Relaxed surfaces of TiNb7 (Im-3m)

Miller indices refer to the conventional cell with roughly a = 6.6 Å. A slab's termination, or an adsorbate's site, needn't be the most stable one. Unless it was free, the lattice is the bulk crystal's, which may come from another functional.

A (110) slab (14 Nb and 2 Ti atoms, net moment 0.8 μB), relaxed in r2SCAN with the first 8 atoms held:
16
Lattice="5.7087 0 0 -1.9029 5.3822 0 0 0 21.7717" pbc="T T F"
Nb 3.842 1.32 6.269
Nb 0.975 1.379 6.261
Nb 2.83 4.003 6.261
Nb -0.036 4.062 6.269
Ti 0 0 8.471
Nb 2.854 0 8.471
Nb -0.951 2.691 8.471
Nb 1.903 2.691 8.471
Nb 0.95 1.343 10.836
Nb 3.807 1.345 10.809
Nb -0.001 4.037 10.809
Nb 2.856 4.039 10.836
Nb 0 0 13.04
Nb 2.854 0 12.999
Nb -0.951 2.691 12.999
Ti 1.903 2.691 13.027

A (110) slab with F added as an adsorbate (1 F, 28 Nb and 4 Ti atoms, net moment 0.1 μB), relaxed in r2SCAN with the first 16 atoms held:
33
Lattice="3.8058 5.3822 0 -7.6116 5.3822 0 0 0 21.7717" pbc="T T F"
Nb -1.866 1.32 6.269
Nb 0.975 1.379 6.261
Nb -2.878 4.003 6.261
Nb 2.83 4.003 6.261
Nb -5.745 4.062 6.269
Nb -0.036 4.062 6.269
Nb -3.769 6.702 6.269
Nb -0.928 6.762 6.261
Ti 0 0 8.471
Nb -3.806 2.691 8.471
Nb -0.951 2.691 8.471
Nb 1.903 2.691 8.471
Nb -4.757 5.382 8.471
Ti -1.903 5.382 8.471
Nb 0.951 5.382 8.471
Nb -2.854 8.073 8.471
Nb -1.908 1.349 10.802
Nb 0.947 1.339 10.833
Nb -5.711 4.038 10.785
Nb -2.859 4.048 10.83
Nb -0.007 4.042 10.801
Nb 2.859 4.043 10.834
Nb -3.806 6.728 10.821
Nb -0.963 6.728 10.83
Nb -0.034 0.023 12.98
Nb -0.976 2.701 13.003
Nb -4.769 5.373 13.047
Nb -1.863 5.354 13.01
Nb 0.934 5.402 13.003
Nb -2.85 8.088 13.047
Ti -3.82 2.701 13.059
Ti 1.817 2.751 13.09
F -4.458 7.188 14.352

A (110) slab with F added as an adsorbate (1 F, 28 Nb and 4 Ti atoms, net moment 0.6 μB), relaxed in r2SCAN with the first 16 atoms held:
33
Lattice="3.8058 5.3822 0 -7.6116 5.3822 0 0 0 21.7717" pbc="T T F"
Nb -1.866 1.32 6.269
Nb 0.975 1.379 6.261
Nb -2.878 4.003 6.261
Nb 2.83 4.003 6.261
Nb -5.745 4.062 6.269
Nb -0.036 4.062 6.269
Nb -3.769 6.702 6.269
Nb -0.928 6.762 6.261
Ti 0 0 8.471
Nb -3.806 2.691 8.471
Nb -0.951 2.691 8.471
Nb 1.903 2.691 8.471
Nb -4.757 5.382 8.471
Ti -1.903 5.382 8.471
Nb 0.951 5.382 8.471
Nb -2.854 8.073 8.471
Nb -1.89 1.344 10.817
Nb 0.954 1.349 10.828
Nb -5.714 4.048 10.817
Nb -2.849 4.044 10.821
Nb -0.009 4.041 10.795
Nb 2.846 4.025 10.789
Nb -3.799 6.72 10.795
Nb -0.951 6.728 10.848
Ti -3.781 2.726 13.04
Nb -0.973 2.742 13.004
Nb -4.702 5.379 13.004
Nb -1.903 5.383 13.042
Nb 0.99 5.366 12.963
Nb -2.882 8.104 12.963
Nb 0.006 0.008 13.079
Ti 1.914 2.707 13.088
F 1.025 1.45 14.405

A (110) slab with F added as an adsorbate (1 F, 28 Nb and 4 Ti atoms), relaxed in r2SCAN with the first 16 atoms held:
33
Lattice="3.8058 5.3822 0 -7.6116 5.3822 0 0 0 21.7717" pbc="T T F"
Nb -1.866 1.32 6.269
Nb 0.975 1.379 6.261
Nb -2.878 4.003 6.261
Nb 2.83 4.003 6.261
Nb -5.745 4.062 6.269
Nb -0.036 4.062 6.269
Nb -3.769 6.702 6.269
Nb -0.928 6.762 6.261
Ti 0 0 8.471
Nb -3.806 2.691 8.471
Nb -0.951 2.691 8.471
Nb 1.903 2.691 8.471
Nb -4.757 5.382 8.471
Ti -1.903 5.382 8.471
Nb 0.951 5.382 8.471
Nb -2.854 8.073 8.471
Nb -1.894 1.34 10.833
Nb -5.71 4.038 10.797
Nb -2.845 4.032 10.827
Nb -0.014 4.046 10.779
Nb -6.656 6.73 10.823
Nb -3.802 6.725 10.811
Nb -0.944 6.72 10.827
Nb -4.758 9.415 10.823
Ti -3.841 2.716 12.997
Ti 1.886 2.703 12.982
Nb -7.532 5.326 13.048
Nb -4.761 5.378 13.002
Nb -1.884 5.369 13.041
Nb -2.851 8.078 13.002
Nb -0.956 2.728 13.068
Nb 0.915 5.375 13.068
F -1.401 0.99 14.403
